Relaxed structures: R-3m B(01-12) on P42/mnm Bi2MgO6(100)

2 cells of B(01-12) on 1 of Bi2MgO6(100), with [2-1-10] along [010]; the film is strained by −1.4% and −3.1% in the plane and +0.9% along its normal. The learned potential PET-MAD placed the film on the substrate, for up to three pairs of terminations. DFT then relaxed up to 6 Å on each side of the interface, with the rest of the substrate held and the rest of the film rigid, and the same atoms of each slab alone.

The interface (B120Bi20Mg10O60), relaxed in r2SCAN+rVV10:
210
Lattice="4.826 0 0 0 9.7636 0 0 0 56" pbc="T T F"
O 3.228 0.003 6.749
O 3.101 3.218 6.777
O 3.107 6.549 6.778
Bi 2.489 1.655 7.828
Mg 2.482 4.885 7.811
Bi 2.491 8.113 7.828
O 1.325 0 8.602
O 1.348 3.26 8.681
O 1.346 6.506 8.678
O 3.821 4.882 9.326
O 3.851 1.59 9.368
O 3.849 8.175 9.371
Mg 0.003 0 10.262
Bi 4.823 3.255 10.263
Bi 4.823 6.511 10.261
O 0.953 1.609 11.153
O 0.958 4.883 11.199
O 0.952 8.155 11.155
O 3.371 0 11.731
O 3.345 3.265 11.741
O 3.345 6.498 11.742
Bi 2.413 1.628 12.673
Mg 2.413 4.882 12.673
Bi 2.413 8.135 12.673
O 1.458 0 13.627
O 1.486 3.273 13.6
O 1.486 6.491 13.6
O 3.871 4.882 14.131
O 3.899 1.609 14.159
O 3.899 8.155 14.159
Mg 0 0 15.086
Bi 0 3.253 15.086
Bi 0 6.51 15.086
O 0.927 1.609 16.013
O 0.955 4.882 16.041
O 0.927 8.155 16.013
O 3.368 0 16.544
O 3.34 3.273 16.572
O 3.34 6.491 16.572
Bi 2.413 1.628 17.499
Mg 2.413 4.882 17.499
Bi 2.413 8.135 17.499
O 1.486 3.273 18.426
O 1.486 6.491 18.426
O 1.458 0 18.453
O 3.899 1.609 18.985
O 3.871 4.882 18.957
O 3.899 8.155 18.985
Mg 0 0 19.912
Bi 0 3.253 19.912
Bi 0 6.51 19.912
O 0.927 1.609 20.839
O 0.927 8.155 20.839
O 0.955 4.882 20.866
O 3.368 0 21.37
O 3.34 3.273 21.398
O 3.34 6.491 21.398
Bi 2.413 1.628 22.325
Mg 2.413 4.882 22.325
Bi 2.413 8.135 22.325
O 1.458 0 23.279
O 1.486 3.273 23.252
O 1.486 6.491 23.252
O 3.899 1.609 23.811
O 3.871 4.882 23.783
O 3.899 8.155 23.811
Mg 0 0 24.738
Bi 0 3.253 24.738
Bi 0 6.51 24.738
O 0.914 1.617 25.716
O 0.94 4.881 25.741
O 0.9 8.171 25.689
O 3.349 6.466 26.247
O 3.465 0.016 26.335
O 3.378 3.292 26.314
Bi 2.405 8.109 27.097
Bi 2.407 1.667 27.158
Mg 2.417 4.893 27.233
O 1.469 6.539 28.148
O 1.521 0.013 28.159
O 1.469 3.272 28.231
O 3.796 8.082 28.655
O 3.82 1.664 28.848
O 3.805 4.861 28.859
Mg 4.676 9.719 29.142
Bi 4.808 3.272 29.685
Bi 0.042 6.647 29.682
O 0.419 8.8 30.752
O 2.803 6.234 31.845
O 2.815 1.384 31.885
B 0.408 9.219 32.054
B 0.382 4.424 32.289
B 1.634 0.857 32.538
B 3.996 0.851 32.541
B 1.616 5.733 32.511
B 3.98 5.734 32.529
B 1.915 4.137 33.226
B 3.679 4.139 33.234
B 1.919 9.051 33.235
B 3.702 9.051 33.233
B 0.386 3.302 33.569
B 0.388 6.555 33.631
B 0.399 8.212 33.562
B 0.396 1.653 33.661
B 1.822 0.753 34.279
B 3.798 0.755 34.28
B 1.819 5.626 34.254
B 3.779 5.629 34.263
B 1.236 4.081 34.889
B 4.363 4.081 34.89
B 1.244 8.967 34.882
B 4.371 8.965 34.88
B 0.394 0.719 35.245
B 0.388 5.609 35.218
B 2.802 1.657 35.696
B 2.804 6.545 35.695
B 1.937 3.159 36.069
B 3.666 3.159 36.068
B 1.937 8.046 36.063
B 3.67 8.047 36.061
B 1.364 1.621 36.72
B 4.241 1.621 36.72
B 1.365 6.503 36.714
B 4.241 6.504 36.716
B 2.804 0.698 37.162
B 2.804 5.58 37.162
B 2.801 3.958 37.324
B 2.801 8.84 37.324
B 1.365 3.053 37.762
B 4.239 3.054 37.759
B 1.365 7.935 37.762
B 4.239 7.936 37.759
B 1.938 1.492 38.415
B 3.669 1.496 38.416
B 1.938 6.374 38.415
B 3.669 6.378 38.416
B 2.802 2.979 38.794
B 2.802 7.861 38.794
B 0.388 3.978 39.234
B 0.388 8.86 39.234
B 1.256 0.581 39.609
B 4.349 0.584 39.609
B 1.256 5.463 39.609
B 4.349 5.466 39.609
B 1.827 3.906 40.263
B 3.778 3.906 40.266
B 1.827 8.787 40.263
B 3.778 8.788 40.266
B 0.391 3.004 40.703
B 0.391 7.885 40.703
B 0.388 1.382 40.864
B 0.388 6.264 40.864
B 1.826 0.478 41.299
B 3.778 0.477 41.302
B 1.826 5.36 41.299
B 3.778 5.359 41.302
B 1.256 3.802 41.956
B 4.351 3.798 41.956
B 1.256 8.684 41.956
B 4.351 8.679 41.956
B 0.389 0.403 42.335
B 0.389 5.285 42.335
B 2.801 1.402 42.774
B 2.801 6.284 42.774
B 1.937 2.89 43.15
B 3.668 2.887 43.15
B 1.937 7.772 43.15
B 3.668 7.769 43.15
B 1.365 1.33 43.807
B 4.24 1.33 43.804
B 1.365 6.212 43.807
B 4.24 6.212 43.804
B 2.804 0.428 44.244
B 2.804 5.309 44.244
B 2.801 3.688 44.405
B 2.801 8.57 44.405
B 1.365 2.783 44.843
B 4.239 2.784 44.84
B 1.365 7.665 44.843
B 4.239 7.666 44.84
B 1.935 1.208 45.488
B 3.669 1.21 45.486
B 1.935 6.09 45.488
B 3.669 6.092 45.486
B 2.802 2.694 45.873
B 2.802 7.576 45.873
B 0.385 3.672 46.295
B 0.385 8.554 46.295
B 1.246 0.274 46.675
B 4.351 0.273 46.672
B 1.246 5.156 46.675
B 4.351 5.155 46.672
B 1.845 3.618 47.303
B 3.753 3.616 47.301
B 1.845 8.5 47.303
B 3.753 8.497 47.301
B 0.388 2.69 47.772
B 0.388 7.572 47.772
B 0.384 1.105 47.909
B 0.384 5.987 47.909
B 1.927 0.235 48.362
B 3.668 0.233 48.36
B 1.927 5.117 48.362
B 3.668 5.115 48.36
B 1.194 3.649 48.891
B 4.401 3.646 48.89
B 1.194 8.531 48.891
B 4.401 8.528 48.89
B 0.385 0.113 49.276
B 0.385 4.995 49.276

The strained slab of R-3m B(01-12) alone (B120), relaxed in r2SCAN+rVV10:
120
Lattice="4.826 0 0 0 9.7636 0 0 0 30.24" pbc="T T F"
B 2.773 0.34 6.593
B 2.772 5.219 6.592
B 1.201 0.612 6.822
B 4.344 0.616 6.822
B 1.2 5.492 6.824
B 4.343 5.498 6.824
B 1.929 4.042 7.615
B 3.619 4.043 7.615
B 1.929 8.924 7.614
B 3.62 8.925 7.613
B 0.362 3.304 7.842
B 0.362 8.186 7.841
B 0.362 1.624 8.017
B 0.361 6.506 8.017
B 1.796 0.732 8.561
B 3.753 0.733 8.562
B 1.795 5.613 8.562
B 3.753 5.614 8.563
B 1.201 4.064 9.224
B 4.347 4.063 9.223
B 1.201 8.945 9.223
B 4.348 8.945 9.222
B 0.362 0.695 9.576
B 0.361 5.577 9.577
B 2.775 1.643 10.019
B 2.775 6.526 10.019
B 1.907 3.135 10.4
B 3.642 3.135 10.4
B 1.907 8.018 10.4
B 3.642 8.017 10.4
B 1.341 1.601 11.051
B 4.21 1.601 11.051
B 1.341 6.482 11.051
B 4.21 6.483 11.051
B 2.777 0.675 11.491
B 2.777 5.557 11.491
B 2.774 3.936 11.653
B 2.774 8.818 11.653
B 1.338 3.031 12.091
B 4.212 3.032 12.088
B 1.338 7.913 12.091
B 4.212 7.914 12.088
B 1.91 1.469 12.744
B 3.642 1.474 12.745
B 1.91 6.351 12.744
B 3.642 6.356 12.745
B 2.775 2.957 13.123
B 2.775 7.838 13.123
B 0.361 3.956 13.563
B 0.361 8.838 13.563
B 1.228 0.559 13.938
B 4.322 0.562 13.938
B 1.228 5.441 13.938
B 4.322 5.444 13.938
B 1.799 3.883 14.593
B 3.751 3.884 14.596
B 1.799 8.765 14.593
B 3.751 8.766 14.596
B 0.363 2.981 15.032
B 0.363 7.863 15.032
B 0.361 1.36 15.193
B 0.361 6.242 15.193
B 1.799 0.456 15.628
B 3.751 0.455 15.631
B 1.799 5.338 15.628
B 3.751 5.337 15.631
B 1.229 3.78 16.285
B 4.323 3.775 16.285
B 1.229 8.662 16.285
B 4.323 8.657 16.285
B 0.362 0.381 16.664
B 0.362 5.263 16.664
B 2.774 1.38 17.103
B 2.774 6.262 17.103
B 1.909 2.868 17.479
B 3.641 2.865 17.479
B 1.909 7.75 17.479
B 3.641 7.746 17.479
B 1.338 1.308 18.136
B 4.212 1.308 18.133
B 1.338 6.19 18.136
B 4.212 6.189 18.133
B 2.777 0.405 18.573
B 2.777 5.287 18.573
B 2.774 3.666 18.734
B 2.774 8.547 18.734
B 1.338 2.761 19.172
B 4.212 2.762 19.169
B 1.338 7.643 19.172
B 4.212 7.644 19.169
B 1.908 1.186 19.817
B 3.642 1.188 19.815
B 1.908 6.068 19.817
B 3.642 6.069 19.815
B 2.774 2.672 20.202
B 2.774 7.553 20.202
B 0.358 3.65 20.624
B 0.358 8.531 20.624
B 1.219 0.252 21.004
B 4.323 0.251 21.001
B 1.219 5.133 21.004
B 4.323 5.133 21.001
B 1.817 3.596 21.632
B 3.725 3.593 21.631
B 1.817 8.478 21.632
B 3.725 8.475 21.631
B 0.361 2.668 22.101
B 0.361 7.55 22.101
B 0.356 1.083 22.238
B 0.356 5.965 22.238
B 1.899 0.213 22.691
B 3.641 0.211 22.689
B 1.899 5.095 22.691
B 3.641 5.093 22.689
B 1.167 3.627 23.22
B 4.374 3.624 23.219
B 1.167 8.509 23.22
B 4.374 8.506 23.219
B 0.357 0.091 23.605
B 0.357 4.973 23.605

The interface (B120Bi20Mg10O60), relaxed in r2SCAN+rVV10:
210
Lattice="4.826 0 0 0 9.7636 0 0 0 56" pbc="T T F"
O 0.417 8.367 6.584
O 4.295 9.166 6.945
O 2.982 6.194 7.146
Bi 2.434 7.954 8.007
Bi 2.457 1.627 8.129
Mg 2.328 4.993 8.538
O 1.436 3.274 8.921
O 1.54 9.762 9.001
O 1.403 6.548 9.187
O 3.96 1.64 9.57
O 3.925 4.832 9.634
O 3.859 8.112 9.599
Mg 0.007 9.736 10.524
Bi 0.037 3.242 10.621
Bi 4.788 6.547 10.639
O 0.978 1.598 11.444
O 0.997 4.881 11.494
O 0.891 8.175 11.553
O 3.352 0.003 12.023
O 3.339 3.256 12.047
O 3.304 6.475 12.072
Bi 2.413 1.628 13.016
Mg 2.413 4.882 13.016
Bi 2.413 8.135 13.016
O 1.486 3.273 13.943
O 1.486 6.491 13.943
O 1.458 0 13.971
O 3.899 1.609 14.503
O 3.871 4.882 14.475
O 3.899 8.155 14.503
Mg 0 0 15.43
Bi 0 3.253 15.43
Bi 0 6.51 15.43
O 0.927 1.609 16.356
O 0.955 4.882 16.384
O 0.927 8.155 16.356
O 3.368 0 16.888
O 3.34 3.273 16.916
O 3.34 6.491 16.916
Bi 2.413 1.628 17.843
Mg 2.413 4.882 17.843
Bi 2.413 8.135 17.843
O 1.458 0 18.797
O 1.486 3.273 18.769
O 1.486 6.491 18.769
O 3.899 1.609 19.329
O 3.871 4.882 19.301
O 3.899 8.155 19.329
Mg 0 0 20.255
Bi 0 3.253 20.255
Bi 0 6.51 20.255
O 0.927 1.609 21.182
O 0.955 4.882 21.21
O 0.927 8.155 21.182
O 3.368 0 21.714
O 3.34 3.273 21.742
O 3.34 6.491 21.742
Bi 2.413 1.628 22.668
Mg 2.413 4.882 22.668
Bi 2.413 8.135 22.668
O 1.458 0 23.623
O 1.486 3.273 23.595
O 1.486 6.491 23.595
O 3.871 4.882 24.127
O 3.899 1.609 24.155
O 3.899 8.155 24.155
Mg 0 0 25.081
Bi 0 3.253 25.081
Bi 0 6.51 25.081
O 0.934 1.586 26.003
O 0.964 4.896 26.033
O 0.913 8.168 26.039
O 3.362 0.021 26.61
O 3.374 3.271 26.593
O 3.41 6.507 26.651
Bi 2.353 1.681 27.523
Mg 2.426 4.858 27.517
Bi 2.414 8.145 27.467
O 1.405 3.271 28.394
O 1.479 6.504 28.388
O 1.481 9.714 28.585
O 3.872 1.556 28.958
O 3.856 4.91 29.15
O 3.743 8.129 29.17
Mg 4.684 9.753 29.684
Bi 0.061 6.537 29.897
Bi 4.682 3.155 30.089
O 2.54 2.948 31.024
O 0.053 0.225 31.773
O 0.054 4.9 32.087
B 2.499 2.211 32.175
B 1.322 0.691 32.547
B 2.464 6.682 32.5
B 3.615 0.688 32.559
B 1.258 5.414 32.729
B 3.672 5.418 32.722
B 0.956 2.205 33.332
B 3.99 2.2 33.352
B 0.933 7.039 33.385
B 3.998 7.043 33.383
B 2.465 7.889 33.701
B 2.466 9.538 33.679
B 2.471 3.032 33.752
B 2.466 4.666 33.868
B 1.038 0.688 34.294
B 3.901 0.683 34.305
B 1.031 5.587 34.449
B 3.9 5.59 34.445
B 1.617 2.214 35
B 3.316 2.212 35.007
B 1.619 7.136 35.038
B 3.311 7.137 35.038
B 2.466 0.692 35.303
B 2.466 5.62 35.399
B 0.052 4.646 35.83
B 0.05 9.556 35.805
B 0.92 3.14 36.186
B 4.01 3.141 36.19
B 0.914 8.059 36.197
B 4.015 8.059 36.199
B 1.486 4.694 36.843
B 3.445 4.696 36.844
B 1.496 9.588 36.836
B 3.434 9.588 36.84
B 0.054 0.743 37.287
B 0.054 5.624 37.287
B 0.051 2.364 37.449
B 0.051 7.246 37.449
B 1.489 3.268 37.884
B 3.441 3.269 37.887
B 1.489 8.149 37.884
B 3.441 8.15 37.887
B 0.919 4.826 38.541
B 4.014 4.83 38.54
B 0.919 9.707 38.541
B 4.014 9.712 38.54
B 0.052 3.343 38.919
B 0.052 8.225 38.919
B 2.464 2.344 39.359
B 2.464 7.225 39.359
B 1.6 0.856 39.734
B 3.332 0.859 39.734
B 1.6 5.738 39.734
B 3.332 5.741 39.734
B 1.028 2.416 40.392
B 3.903 2.416 40.389
B 1.028 7.297 40.392
B 3.903 7.298 40.389
B 2.467 3.318 40.828
B 2.467 8.2 40.828
B 2.464 0.058 40.989
B 2.464 4.94 40.989
B 1.028 0.963 41.428
B 3.902 0.962 41.425
B 1.028 5.845 41.428
B 3.902 5.843 41.425
B 1.601 2.524 42.081
B 3.332 2.52 42.081
B 1.601 7.406 42.081
B 3.332 7.402 42.081
B 2.465 1.037 42.46
B 2.465 5.919 42.46
B 0.051 0.038 42.899
B 0.051 4.92 42.899
B 0.919 3.435 43.275
B 4.013 3.432 43.275
B 0.919 8.317 43.275
B 4.013 8.314 43.275
B 1.49 0.11 43.929
B 3.441 0.11 43.932
B 1.49 4.992 43.929
B 3.441 4.992 43.932
B 0.054 1.013 44.369
B 0.054 5.894 44.369
B 0.051 2.634 44.53
B 0.051 7.516 44.53
B 1.489 3.538 44.965
B 3.441 3.539 44.968
B 1.489 8.419 44.965
B 3.441 8.421 44.968
B 0.919 0.23 45.611
B 4.011 0.232 45.613
B 0.919 5.112 45.611
B 4.011 5.114 45.613
B 0.052 3.628 45.998
B 0.052 8.51 45.998
B 2.461 2.65 46.42
B 2.461 7.532 46.42
B 1.601 1.167 46.797
B 3.322 1.166 46.8
B 1.601 6.049 46.797
B 3.322 6.048 46.8
B 1.003 2.706 47.427
B 3.921 2.704 47.428
B 1.003 7.588 47.427
B 3.921 7.586 47.428
B 2.464 3.632 47.897
B 2.464 8.514 47.897
B 2.46 0.335 48.034
B 2.46 5.217 48.034
B 0.918 1.207 48.486
B 4.003 1.205 48.487
B 0.918 6.089 48.486
B 4.003 6.087 48.487
B 1.651 2.676 49.015
B 3.27 2.673 49.017
B 1.651 7.557 49.015
B 3.27 7.555 49.017
B 2.461 1.327 49.401
B 2.461 6.209 49.401
